Relaxed surfaces of LaPd2Sn (Pmma)

Miller indices refer to the conventional cell with roughly a = 5.8 Å, b = 4.3 Å, c = 7.2 Å. A slab's termination, or an adsorbate's site, needn't be the most stable one. Unless it was free, the lattice is the bulk crystal's, which may come from another functional.

A (001) slab (4 La, 8 Pd and 4 Sn atoms), relaxed in RPBE:
16
Lattice="4.5119 0 0 0 5.8473 0 0 0 27.923" pbc="T T F"
Sn 2.256 1.462 7.848
La 0 4.386 8.576
Pd 0 1.462 9.332
Pd 2.256 2.943 10.381
Pd 2.256 5.828 10.381
Pd 0 4.386 11.551
La 0 1.462 12.266
Sn 2.256 4.386 12.992
Sn 2.256 1.462 14.931
La 0 4.386 15.657
Pd 0 1.462 16.372
Pd 2.256 0.02 17.542
Pd 2.256 2.904 17.542
Pd 0 4.386 18.591
La 0 1.462 19.347
Sn 2.256 4.386 20.075
